Relaxed structures from a DFT study of interstitial H near the interface of Hf0.5Zr0.5O2/SiO2 on Si(001)

They can include metastable forms and reference structures, such as a clean host or a free molecule. Learned potentials proposed many of the starting structures, and made any amorphous part.

A periodic cell (H5Hf17O130Si122Zr16, charge -1), relaxed in r2SCAN:
290
Lattice="10.8885 0 0 0 10.8885 0 1.0861 -0.355 38.0228" pbc="T T T"
O 2.853 2.738 0.11
O 8.309 8.115 0.172
Si 4.033 3.86 0.295
Si 9.452 9.271 0.273
Si 1.599 1.736 0.417
Si 1.999 7.05 0.395
Si 4.104 9.374 0.418
Si 7.2 6.97 0.504
Si 7.509 1.801 0.583
Si 9.188 3.571 0.603
Si 2.829 0.049 1.598
Si 0.239 8.159 1.551
Si 8.476 0.018 1.729
Si 5.677 2.788 1.661
Si 3.029 5.465 1.731
Si 8.313 5.379 1.785
Si 5.625 8.181 1.753
Si 0.108 2.762 1.859
Si 4.275 1.365 2.965
Si 9.778 6.791 2.991
Si 1.538 9.544 3
Si 1.566 4.155 3.087
Si 7.028 9.562 3.059
Si 9.788 1.292 3.202
Si 6.935 4.116 3.17
Si 4.338 6.796 3.151
Si 5.625 0.021 4.395
Si 2.934 2.706 4.373
Si 8.353 2.708 4.439
Si 0.198 5.492 4.44
Si 2.904 8.189 4.396
Si 8.402 8.156 4.382
Si 0.261 10.836 4.499
Si 5.629 5.463 4.563
Si 1.601 1.375 5.803
Si 6.996 1.354 5.785
Si 4.287 4.004 5.788
Si 9.739 4.085 5.786
Si 7.052 6.832 5.822
Si 1.509 6.886 5.77
Si 4.281 9.535 5.779
Si 9.728 9.505 5.802
H 4.089 6.576 5.92
Si 3.112 5.665 6.946
Si 8.385 0.017 7.122
Si 2.955 0.024 7.168
Si 5.655 2.697 7.15
Si 0.263 2.778 7.156
Si 8.401 5.452 7.17
Si 5.67 8.201 7.162
Si 11.068 8.174 7.178
Si 1.673 4.232 8.409
Si 4.315 1.38 8.545
Si 9.748 1.393 8.471
Si 7 4.086 8.504
Si 1.573 9.531 8.509
Si 7.045 9.565 8.509
Si 4.328 6.849 8.559
Si 9.747 6.807 8.558
Si 11.07 -0.001 9.836
Si 2.951 2.825 9.812
Si 5.706 0.033 9.883
Si 8.365 2.721 9.857
Si 11.139 5.437 9.862
Si 5.663 5.454 9.891
Si 2.954 8.196 9.893
Si 8.376 8.19 9.891
Si 1.582 1.408 11.071
Si 9.708 4.107 11.192
Si 1.582 6.827 11.232
Si 7.005 6.827 11.244
Si 4.36 9.555 11.221
Si 7.04 1.375 11.296
Si 4.322 4.107 11.282
Si 9.718 9.552 11.277
Si 2.976 0.113 12.418
Si 11.073 2.671 12.438
Si 2.973 5.525 12.614
Si 8.364 5.475 12.588
Si 5.686 8.192 12.648
Si 11.118 8.188 12.596
Si 8.341 -0.023 12.71
Si 5.689 2.743 12.672
Si 1.539 4.052 13.727
Si 1.679 9.626 13.763
Si 9.798 1.343 13.943
Si 4.294 1.328 13.952
Si 7.029 4.138 14.043
Si 9.745 6.83 13.957
Si 4.259 6.927 14.063
Si 7.01 9.497 14.169
Si 2.636 2.529 15.081
Si 10.952 5.195 15.092
Si 0.571 0.203 15.183
Si 8.742 2.988 15.207
Si 3.287 8.784 15.236
Si 5.86 5.781 15.325
Si 5.102 10.411 15.259
Si 8.243 7.861 15.473
O 1.582 1.406 15.646
O 9.86 4.099 15.719
O 7.063 6.782 15.806
H 0.858 5.817 16.177
O 3.073 3.34 16.428
O 8.185 2.218 16.546
O 11.209 10.27 16.594
H 5.374 -0.051 16.665
O 5.116 5.421 16.739
O 2.498 8.663 16.712
O 8.913 8.127 16.968
Si 1.294 9.377 17.552
O 6.484 3.583 17.943
Si 7.867 2.747 18.035
Si 2.598 3.397 17.968
O 10.031 5.939 18.001
O 1.073 3.993 18.089
Si 5.31 4.676 18.144
Si 9.79 7.532 18.201
O 11.23 8.267 18.252
O 9.231 3.498 18.545
O 2.676 1.919 18.599
Si 10.51 4.522 18.644
O 3.827 4.228 18.663
O 1.978 10.27 18.724
O 7.46 1.535 19.003
O 5.925 5.613 19.32
Si 2.071 0.773 19.544
O 9.006 7.762 19.64
O 11.455 1.278 19.92
O 6.65 10.113 20.009
O 10.753 4.787 20.22
Si 7.528 0.579 20.286
O 9.12 0.268 20.476
Si 6.379 5.235 20.828
O 2.937 0.607 20.899
Si 10.386 1.044 21.082
O 7.834 4.599 21.1
Si 9.211 8.029 21.228
Hf 6.001 8.833 21.336
O 5.301 4.184 21.476
O 6.364 6.706 21.534
O 10.399 8.985 21.567
O 7.077 1.244 21.681
O 3.274 5.777 21.71
Zr 9.743 4.499 21.826
O 10.034 2.433 21.915
O 4.148 8.261 21.942
O 9.354 6.635 22.106
O 7.872 8.618 22.054
O 2.866 3.163 22.201
Si 3.907 4.383 22.235
O 1.553 7.691 22.199
O 11.032 0.303 22.377
Si 3.026 7.198 22.422
O 5.407 10.303 22.611
Hf 3.158 1.062 22.805
O 11.317 4.815 23.179
Zr 0.689 9.244 23.152
O 2.581 9.99 23.316
Zr 7.6 6.663 23.367
Hf 6.589 0.878 23.573
O 4.904 1.965 23.615
O 1.604 1.832 23.773
O 3.854 4.609 23.896
O 6.473 5.036 23.857
Hf 10.442 1.566 23.983
O 8.42 1.988 24.038
O 8.871 4.892 23.969
O 3.348 7.212 24.095
O 5.885 7.635 24.099
Hf 1.86 3.841 24.216
Zr 4.441 9.219 24.169
O 11.485 7.847 24.727
Zr 10.442 6.036 24.788
O 8.737 7.479 24.842
O 10.629 10.649 24.796
O 6.261 10.169 24.925
Hf 5.046 5.946 25.031
O 3.725 0.339 25.117
Zr 7.526 3.635 25.067
O 10.998 3.093 25.303
O 1.406 5.486 25.514
O 6.588 1.695 25.585
Zr 4.548 2.223 25.791
O 2.707 3.029 25.957
O 5.597 4.045 25.974
Hf 2.159 7.328 26.072
O 3.717 8.773 26.091
O 6.717 6.285 26.366
O 3.778 6.052 26.569
O 8.632 9.757 26.592
O 9.794 6.003 26.669
Zr 6.829 -0.242 26.814
Hf 8.309 7.592 26.847
Hf 10.535 10.45 26.846
O 1.466 0.795 26.919
O 1.273 9.129 26.936
O 8.005 3.756 26.972
Zr 3.03 10.479 26.976
O 9.938 1.479 27.115
Hf 0.928 2.732 27.209
O 4.725 0.882 27.408
O 6.518 8.801 27.627
Zr 6.5 4.93 27.948
O 1.895 6.878 28.109
O 9.959 7.927 28.117
O 7.295 1.14 28.247
O 10.397 3.931 28.268
O 2.244 3.762 28.394
Hf 8.885 2.514 28.468
O 4.906 3.649 28.483
Zr 3.356 5.472 28.564
O 8.024 6.182 28.613
Hf 9.956 5.866 28.838
O 5.214 6.403 28.924
O 10.609 10.341 28.937
O 2.774 9.71 28.962
Zr 11.711 8.517 29.067
Zr 5.615 1.883 29.277
O 0.905 1.87 29.428
O 7.296 3.473 29.476
Hf 5.774 8.332 29.466
O 5.419 10.472 29.725
O 3.728 1.5 29.956
O 11.077 6.927 30.206
Hf 2.347 2.955 30.287
O 9.254 1.884 30.357
O 2.911 5.086 30.455
O 7.379 8.196 30.46
Hf 3.617 10.363 30.604
Zr 10.883 0.492 30.677
O 9.542 4.685 30.805
O 4.415 8.471 30.974
O 0.894 9.363 30.986
O 5.829 2.526 31.327
Zr 7.912 3.258 31.5
O 1.97 0.865 31.68
O 1.034 3.684 31.723
Si 10.566 4.511 32.035
Si 7.707 8.411 32.027
O 7.067 4.97 32.148
O 3.482 3.356 32.164
Hf 11.161 7.867 32.246
O 2.391 7.215 32.342
O 9.169 7.853 32.286
O 9.873 0.123 32.392
O 7.463 9.964 32.382
Si 4.825 2.6 32.612
Zr 2.507 5.176 32.571
O 7.779 1.709 32.717
O 11.216 5.816 32.715
O 3.208 9.839 32.774
O 6.498 7.613 32.859
Si 8.392 0.253 33.025
O 4.277 1.106 32.973
O 4.728 5.957 33.046
Si 2.756 0.479 33.078
O 9.743 3.603 33.139
Hf 4.053 7.957 33.051
Si 6.376 5.958 33.191
O 5.437 3.327 33.934
O 11.187 8.733 34.02
O 1.929 0.783 34.392
O 2.431 5.222 34.523
O 8.229 0.067 34.639
O 7.19 5.84 34.593
Si 9.976 3.444 34.808
O 3.404 7.634 34.9
O 11.506 2.888 35.122
O 8.78 2.509 35.319
O 9.252 7.474 35.314
O 3.479 2.557 35.391
O 9.634 4.919 35.357
Si 1.953 1.963 35.524
Si 5.107 2.816 35.473
Si 10.742 8.157 35.459
O 6.189 1.584 35.61
Si 8.485 6.068 35.568
Si 2.434 6.478 35.552
Si 7.8 1.25 35.66
O 11.812 6.996 35.811
O 5.437 3.829 36.701
O 10.798 9.242 36.688
O 1.862 1.281 36.984
O 2.858 5.902 37.002
O 8.162 0.794 37.149
O 7.861 6.003 37.058
H 5.843 9.579 37.224
H 10.758 3.607 37.283
O 4.107 7.886 37.95

A periodic cell (H5Hf17O130Si122Zr16, charge -1), relaxed in r2SCAN:
290
Lattice="10.8885 0 0 0 10.8885 0 1.0861 -0.355 38.0228" pbc="T T T"
O 2.871 2.754 0.114
O 8.347 8.131 0.178
Si 4.047 3.886 0.275
Si 9.485 9.294 0.255
Si 1.615 1.754 0.413
Si 2.044 7.08 0.374
Si 4.143 9.413 0.419
Si 7.232 6.992 0.499
Si 7.531 1.826 0.568
Si 9.207 3.599 0.603
Si 0.283 8.179 1.521
Si 2.855 0.076 1.607
Si 5.698 2.829 1.632
Si 8.508 0.046 1.708
Si 3.049 5.485 1.722
Si 5.667 8.219 1.746
Si 8.342 5.408 1.795
Si 0.13 2.786 1.854
Si 4.297 1.429 2.954
Si 9.839 6.817 2.973
Si 1.555 9.557 2.996
Si 7.067 9.6 3.046
Si 1.585 4.181 3.08
Si 4.368 6.825 3.129
Si 9.807 1.316 3.196
Si 6.95 4.132 3.157
Si 8.47 8.194 4.336
Si 5.661 0.089 4.351
Si 8.366 2.732 4.439
Si 2.952 2.763 4.385
Si 0.239 5.513 4.447
Si 2.937 8.206 4.386
Si 0.283 -0.033 4.495
Si 5.664 5.494 4.54
Si 7.146 6.853 5.745
Si 4.301 9.625 5.704
Si 1.627 1.387 5.798
Si 7.004 1.391 5.792
Si 4.274 4.104 5.815
Si 9.746 4.111 5.783
Si 1.596 6.864 5.796
Si 9.765 9.517 5.806
Si 5.865 8.395 6.924
Si 8.39 0.022 7.119
Si 0.207 2.722 7.137
Si 2.859 5.419 7.136
Si 2.97 0.03 7.166
Si 5.652 2.741 7.153
Si 8.407 5.469 7.171
Si 0.222 8.171 7.178
H 4.948 7.427 7.779
Si 4.323 1.383 8.54
Si 9.724 1.365 8.498
Si 1.54 4.09 8.514
Si 7.018 4.096 8.509
Si 1.586 9.544 8.511
Si 7.073 9.592 8.527
Si 9.752 6.816 8.553
Si 3.968 6.484 8.863
Si 11.059 -0.022 9.841
Si 5.689 0.027 9.881
Si 8.35 2.71 9.863
Si 2.959 2.78 9.851
Si 5.668 5.383 9.94
Si 11.097 5.447 9.9
Si 2.895 8.202 9.937
Si 8.367 8.172 9.887
Si 1.566 1.373 11.094
Si 9.677 4.089 11.212
Si 6.99 6.817 11.247
Si 4.356 9.539 11.227
Si 7.024 1.357 11.307
Si 4.314 4.069 11.321
Si 1.551 6.824 11.267
Si 9.693 9.539 11.286
Si 2.962 0.078 12.429
Si 11.058 2.653 12.443
Si 2.959 5.51 12.606
Si 8.33 5.457 12.596
Si 11.063 8.175 12.623
Si 8.321 -0.04 12.709
Si 5.674 2.69 12.705
Si 5.669 8.17 12.653
Si 1.53 4.036 13.725
Si 1.657 9.599 13.77
Si 9.78 1.319 13.943
Si 4.274 1.283 13.976
Si 9.707 6.803 13.973
Si 7.011 4.113 14.054
Si 4.236 6.9 14.065
Si 6.995 9.474 14.171
Si 2.617 2.508 15.083
Si 10.938 5.173 15.089
Si 0.553 0.182 15.184
Si 8.73 2.966 15.206
Si 3.265 8.754 15.237
Si 5.837 5.759 15.329
Si 5.08 10.37 15.272
Si 8.218 7.836 15.482
O 1.544 1.402 15.643
O 9.855 4.069 15.714
O 7.021 6.777 15.816
H 0.843 5.802 16.17
O 3.058 3.322 16.426
O 8.171 2.197 16.543
O 11.198 10.251 16.595
H 5.357 -0.098 16.678
O 5.089 5.395 16.738
O 2.477 8.632 16.712
O 8.893 8.107 16.971
Si 1.279 9.354 17.556
O 6.474 3.569 17.936
Si 7.854 2.729 18.033
Si 2.584 3.375 17.968
O 10.017 5.918 17.993
O 1.061 3.974 18.087
Si 5.295 4.655 18.145
Si 9.773 7.51 18.202
O 11.212 8.247 18.252
O 9.22 3.478 18.539
O 2.664 1.892 18.586
Si 10.498 4.504 18.643
O 3.814 4.202 18.665
O 1.968 10.246 18.724
O 7.443 1.517 18.995
O 5.91 5.596 19.317
Si 2.064 0.753 19.544
O 8.99 7.738 19.639
O 11.45 1.262 19.917
O 6.644 10.094 20
O 10.74 4.775 20.216
Si 7.521 0.56 20.278
O 9.115 0.254 20.456
Si 6.371 5.221 20.825
O 2.932 0.594 20.896
Si 10.376 1.03 21.075
O 7.827 4.585 21.091
Si 9.203 8.014 21.226
Hf 5.993 8.82 21.333
O 5.296 4.17 21.475
O 6.359 6.693 21.53
O 10.396 8.969 21.551
O 7.079 1.226 21.673
O 3.27 5.763 21.713
Zr 9.732 4.485 21.825
O 10.025 2.422 21.904
O 4.139 8.249 21.931
O 9.347 6.622 22.105
O 7.866 8.606 22.051
O 2.861 3.152 22.199
Si 3.904 4.369 22.238
O 1.546 7.676 22.194
O 11.012 0.289 22.373
Si 3.019 7.187 22.419
O 5.407 10.287 22.602
Hf 3.155 1.052 22.806
Zr 0.681 9.232 23.143
O 11.308 4.805 23.172
O 2.57 9.978 23.304
Zr 7.591 6.655 23.366
Hf 6.59 0.865 23.566
O 4.91 1.957 23.596
O 1.594 1.822 23.765
O 3.85 4.593 23.899
O 6.463 5.026 23.858
Hf 10.434 1.556 23.979
O 8.415 1.983 24.03
O 8.862 4.884 23.966
O 3.341 7.203 24.091
O 5.877 7.626 24.091
Hf 1.851 3.832 24.211
Zr 4.431 9.213 24.164
O 11.476 7.841 24.721
Zr 10.435 6.03 24.781
O 8.731 7.476 24.835
O 10.624 10.643 24.794
O 6.253 10.162 24.921
Hf 5.038 5.941 25.031
O 3.717 0.335 25.093
Zr 7.515 3.626 25.064
O 10.989 3.089 25.296
O 1.399 5.482 25.504
O 6.582 1.691 25.576
Zr 4.533 2.219 25.764
O 2.691 3.029 25.957
O 5.589 4.043 25.986
Hf 2.149 7.327 26.067
O 3.711 8.767 26.086
O 6.71 6.288 26.362
O 3.768 6.051 26.567
O 8.621 9.76 26.587
O 9.79 6.005 26.663
Zr 6.808 -0.239 26.81
Hf 8.303 7.598 26.839
Hf 10.525 10.448 26.841
O 1.456 0.795 26.919
O 1.265 9.13 26.928
O 8.001 3.757 26.968
Zr 3.027 10.484 26.96
O 9.932 1.48 27.11
Hf 0.923 2.733 27.201
O 4.732 0.882 27.397
O 6.518 8.796 27.624
Zr 6.495 4.933 27.944
O 1.88 6.873 28.103
O 9.956 7.934 28.106
O 7.294 1.143 28.243
O 10.392 3.933 28.264
O 2.235 3.767 28.393
Hf 8.88 2.516 28.458
O 4.891 3.676 28.51
Zr 3.355 5.475 28.561
O 8.023 6.185 28.608
Hf 9.955 5.871 28.823
O 5.21 6.413 28.921
O 10.603 10.344 28.937
O 2.769 9.706 28.951
Zr 11.71 8.522 29.055
Zr 5.607 1.887 29.256
O 0.902 1.874 29.431
O 7.292 3.477 29.469
Hf 5.777 8.336 29.461
O 5.412 10.471 29.717
O 3.724 1.499 29.948
O 11.067 6.938 30.203
Hf 2.348 2.959 30.279
O 9.248 1.887 30.354
O 2.898 5.099 30.455
O 7.383 8.207 30.459
Hf 3.607 10.363 30.59
Zr 10.881 0.496 30.67
O 9.542 4.685 30.804
O 4.414 8.473 30.97
O 0.905 9.37 30.98
O 5.833 2.524 31.32
Zr 7.911 3.26 31.486
O 1.973 0.87 31.681
O 1.038 3.684 31.724
Si 10.569 4.513 32.029
Si 7.71 8.423 32.024
O 3.488 3.365 32.155
O 7.076 4.974 32.153
Hf 11.164 7.87 32.228
O 2.394 7.22 32.338
O 9.173 7.868 32.291
O 9.876 0.129 32.393
O 7.463 9.975 32.385
Si 4.83 2.606 32.602
Zr 2.508 5.181 32.561
O 7.784 1.722 32.724
O 11.219 5.82 32.709
O 3.217 9.847 32.771
O 6.504 7.621 32.857
Si 8.395 0.264 33.022
O 4.279 1.119 32.985
O 4.737 5.964 33.048
Hf 4.06 7.964 33.034
Si 2.762 0.485 33.074
O 9.753 3.608 33.142
Si 6.384 5.967 33.19
O 5.442 3.337 33.925
O 11.207 8.733 34.011
O 1.937 0.79 34.394
O 2.435 5.234 34.521
O 8.235 0.08 34.641
O 7.2 5.854 34.596
Si 9.985 3.455 34.804
O 3.413 7.653 34.894
O 11.511 2.895 35.135
O 8.788 2.526 35.327
O 9.268 7.487 35.319
O 3.484 2.57 35.397
O 9.647 4.93 35.359
Si 10.761 8.166 35.448
Si 1.96 1.971 35.52
Si 5.111 2.831 35.459
Si 2.449 6.495 35.539
O 6.195 1.603 35.615
Si 8.499 6.08 35.562
Si 7.806 1.267 35.653
O 11.828 7.011 35.827
O 5.439 3.854 36.685
O 10.816 9.263 36.673
O 1.877 1.292 36.987
O 2.897 5.928 36.991
O 8.168 0.812 37.147
O 7.886 6.02 37.062
H 5.882 9.633 37.234
H 10.777 3.664 37.293
O 4.164 7.911 37.946

A periodic cell (H5Hf17O130Si122Zr16, charge -1), relaxed in r2SCAN:
290
Lattice="10.8885 0 0 0 10.8885 0 1.0861 -0.355 38.0228" pbc="T T T"
O 2.864 2.757 0.087
O 8.348 8.116 0.163
Si 4.04 3.887 0.272
Si 9.474 9.289 0.262
Si 1.618 1.749 0.412
Si 2.049 7.082 0.375
Si 4.148 9.407 0.422
Si 7.231 6.982 0.505
Si 7.523 1.812 0.576
Si 9.203 3.583 0.603
Si 0.287 8.181 1.509
Si 2.857 0.077 1.603
Si 5.693 2.835 1.621
Si 8.483 0.024 1.722
Si 3.04 5.479 1.729
Si 8.354 5.401 1.794
Si 5.67 8.215 1.751
Si 0.125 2.771 1.854
Si 4.293 1.443 2.942
Si 9.856 6.818 2.958
Si 1.549 9.559 2.986
Si 6.946 4.134 3.149
Si 1.57 4.173 3.08
Si 4.364 6.825 3.129
Si 7.051 9.583 3.082
Si 9.793 1.305 3.197
Si 8.46 8.165 4.338
Si 5.63 0.072 4.359
Si 8.351 2.724 4.44
Si 2.945 2.756 4.367
Si 0.227 5.511 4.437
Si 2.915 8.205 4.374
Si 0.272 -0.043 4.497
Si 5.663 5.485 4.535
Si 7.147 6.82 5.75
Si 4.258 9.615 5.706
Si 1.621 1.386 5.792
Si 6.991 1.368 5.786
Si 4.27 4.092 5.805
Si 9.742 4.104 5.779
Si 1.586 6.857 5.788
Si 9.748 9.501 5.8
Si 6.249 8.791 6.535
Si 8.389 0.018 7.115
Si 0.234 2.749 7.126
Si 5.648 2.735 7.136
Si 2.904 5.456 7.135
Si 2.943 0.019 7.166
Si 8.397 5.439 7.175
Si 0.218 8.162 7.164
H 5.127 7.572 7.86
Si 4.32 1.378 8.524
Si 9.75 1.385 8.471
Si 1.564 4.113 8.5
Si 6.999 4.077 8.513
Si 9.748 6.808 8.542
Si 1.572 9.522 8.511
Si 7.092 9.6 8.537
Si 4.191 6.69 8.649
Si 11.059 -0.022 9.835
Si 2.954 2.77 9.847
Si 5.691 0.013 9.877
Si 8.355 2.701 9.856
Si 5.645 5.382 9.929
Si 11.094 5.439 9.896
Si 2.906 8.173 9.915
Si 8.358 8.167 9.892
Si 1.564 1.365 11.092
Si 9.68 4.077 11.21
Si 6.983 6.803 11.242
Si 4.352 9.526 11.213
Si 7.026 1.35 11.296
Si 4.31 4.059 11.322
Si 1.554 6.811 11.264
Si 9.701 9.529 11.277
Si 2.968 0.076 12.428
Si 11.059 2.646 12.449
Si 2.958 5.499 12.629
Si 8.337 5.451 12.597
Si 5.676 8.172 12.649
Si 11.09 8.171 12.618
Si 8.326 -0.047 12.71
Si 5.681 2.7 12.699
Si 1.524 4.026 13.738
Si 1.665 9.599 13.778
Si 4.282 1.29 13.97
Si 9.782 1.317 13.951
Si 9.72 6.804 13.967
Si 7.013 4.112 14.059
Si 4.248 6.906 14.068
Si 6.997 9.474 14.175
Si 2.623 2.503 15.091
Si 10.936 5.173 15.098
Si 0.557 0.181 15.193
Si 8.731 2.965 15.216
Si 3.275 8.756 15.249
Si 5.845 5.76 15.335
Si 5.091 10.377 15.276
Si 8.226 7.838 15.482
O 1.563 1.387 15.657
O 9.849 4.074 15.727
O 7.045 6.763 15.82
H 0.843 5.802 16.179
O 3.063 3.319 16.433
O 8.175 2.195 16.554
O 11.198 10.247 16.603
H 5.365 -0.087 16.681
O 5.094 5.403 16.744
O 2.487 8.637 16.724
O 8.902 8.11 16.973
Si 1.283 9.355 17.563
O 6.475 3.572 17.942
Si 7.856 2.733 18.041
Si 2.587 3.378 17.973
O 10.018 5.921 18.002
O 1.063 3.975 18.091
Si 5.298 4.66 18.149
Si 9.777 7.513 18.206
O 11.218 8.246 18.261
O 9.221 3.481 18.55
O 2.666 1.899 18.601
Si 10.5 4.506 18.648
O 3.816 4.208 18.669
O 1.968 10.251 18.732
O 7.442 1.524 19.008
O 5.913 5.601 19.322
Si 2.062 0.756 19.55
O 8.992 7.746 19.642
O 11.446 1.264 19.923
O 6.64 10.101 20.011
O 10.746 4.776 20.221
Si 7.518 0.567 20.289
O 9.11 0.259 20.474
Si 6.372 5.226 20.829
O 2.928 0.594 20.905
Si 10.375 1.034 21.083
O 7.828 4.591 21.098
Si 9.204 8.02 21.229
Hf 5.993 8.824 21.342
O 5.296 4.175 21.478
O 6.359 6.699 21.533
O 10.395 8.975 21.56
O 7.071 1.234 21.684
O 3.268 5.769 21.711
Zr 9.735 4.49 21.828
O 10.025 2.425 21.914
O 4.139 8.254 21.937
O 9.349 6.627 22.107
O 7.867 8.611 22.057
O 2.861 3.154 22.203
Si 3.902 4.374 22.238
O 1.545 7.681 22.2
O 11.017 0.293 22.38
Si 3.018 7.191 22.422
O 5.397 10.298 22.613
Hf 3.154 1.054 22.811
O 11.311 4.808 23.177
Zr 0.68 9.235 23.151
O 2.571 9.981 23.317
Zr 7.595 6.659 23.368
Hf 6.584 0.87 23.576
O 4.902 1.963 23.615
O 1.596 1.824 23.772
O 3.848 4.602 23.898
O 6.467 5.031 23.856
Hf 10.435 1.558 23.986
O 8.414 1.982 24.037
O 8.866 4.887 23.969
O 3.342 7.206 24.095
O 5.878 7.631 24.093
Hf 1.853 3.834 24.215
Zr 4.432 9.214 24.17
O 11.479 7.842 24.727
Zr 10.437 6.031 24.788
O 8.733 7.477 24.84
O 10.623 10.643 24.798
O 6.254 10.163 24.927
Hf 5.04 5.943 25.029
O 3.718 0.336 25.11
Zr 7.519 3.63 25.065
O 10.993 3.089 25.302
O 1.401 5.481 25.512
O 6.583 1.691 25.586
Zr 4.541 2.222 25.787
O 2.7 3.025 25.957
O 5.591 4.042 25.974
Hf 2.152 7.324 26.071
O 3.711 8.769 26.091
O 6.712 6.284 26.361
O 3.773 6.05 26.567
O 8.624 9.757 26.591
O 9.79 6.002 26.667
Zr 6.819 -0.243 26.815
Hf 8.305 7.593 26.845
Hf 10.528 10.447 26.847
O 1.459 0.792 26.917
O 1.267 9.128 26.934
O 8.002 3.756 26.969
Zr 3.023 10.478 26.972
O 9.933 1.478 27.113
Hf 0.924 2.731 27.21
O 4.721 0.88 27.404
O 6.515 8.796 27.624
Zr 6.497 4.931 27.945
O 1.89 6.876 28.108
O 9.956 7.929 28.113
O 7.291 1.141 28.246
O 10.393 3.931 28.265
O 2.24 3.763 28.393
Hf 8.881 2.514 28.465
O 4.901 3.652 28.483
Zr 3.354 5.472 28.564
O 8.021 6.184 28.609
Hf 9.953 5.867 28.834
O 5.212 6.403 28.922
O 10.603 10.342 28.938
O 2.769 9.711 28.959
Zr 11.707 8.519 29.064
Zr 5.611 1.885 29.272
O 0.902 1.871 29.425
O 7.293 3.477 29.472
Hf 5.774 8.33 29.464
O 5.417 10.471 29.719
O 3.726 1.501 29.952
O 11.072 6.929 30.202
Hf 2.345 2.955 30.285
O 9.251 1.887 30.354
O 2.909 5.088 30.454
O 7.38 8.199 30.458
Hf 3.615 10.364 30.598
Zr 10.88 0.494 30.676
O 9.54 4.689 30.801
O 4.413 8.472 30.967
O 0.893 9.366 30.984
O 5.826 2.531 31.32
Zr 7.909 3.263 31.496
O 1.968 0.869 31.678
O 1.032 3.686 31.719
Si 10.564 4.514 32.03
Si 7.707 8.416 32.026
O 3.478 3.357 32.161
O 7.071 4.975 32.151
Hf 11.162 7.869 32.242
O 2.393 7.216 32.334
O 9.17 7.859 32.286
O 9.871 0.129 32.392
O 7.462 9.969 32.38
Si 4.824 2.602 32.606
Zr 2.505 5.178 32.569
O 7.775 1.714 32.712
O 11.216 5.818 32.712
O 3.208 9.842 32.766
O 6.499 7.618 32.857
Si 8.389 0.26 33.022
O 4.278 1.108 32.968
O 4.731 5.96 33.048
Hf 4.055 7.96 33.041
Si 2.756 0.482 33.074
O 9.743 3.606 33.135
Si 6.379 5.964 33.195
O 5.44 3.332 33.923
O 11.196 8.734 34.015
O 1.931 0.786 34.39
O 2.43 5.236 34.521
O 8.222 0.077 34.637
O 7.194 5.85 34.597
Si 9.977 3.45 34.803
O 3.404 7.652 34.89
O 11.506 2.891 35.12
O 8.779 2.52 35.314
O 9.26 7.482 35.312
O 3.478 2.567 35.377
O 9.641 4.927 35.351
Si 1.955 1.968 35.52
Si 5.105 2.831 35.463
Si 2.442 6.495 35.546
Si 10.749 8.167 35.456
O 6.188 1.601 35.615
Si 8.493 6.076 35.569
Si 7.798 1.262 35.658
O 11.819 7.009 35.82
O 5.429 3.861 36.677
O 10.804 9.264 36.675
O 1.873 1.29 36.982
O 2.893 5.927 36.991
O 8.169 0.806 37.145
O 7.88 6.011 37.064
H 5.889 9.63 37.238
H 10.764 3.641 37.286
O 4.179 7.9 37.934
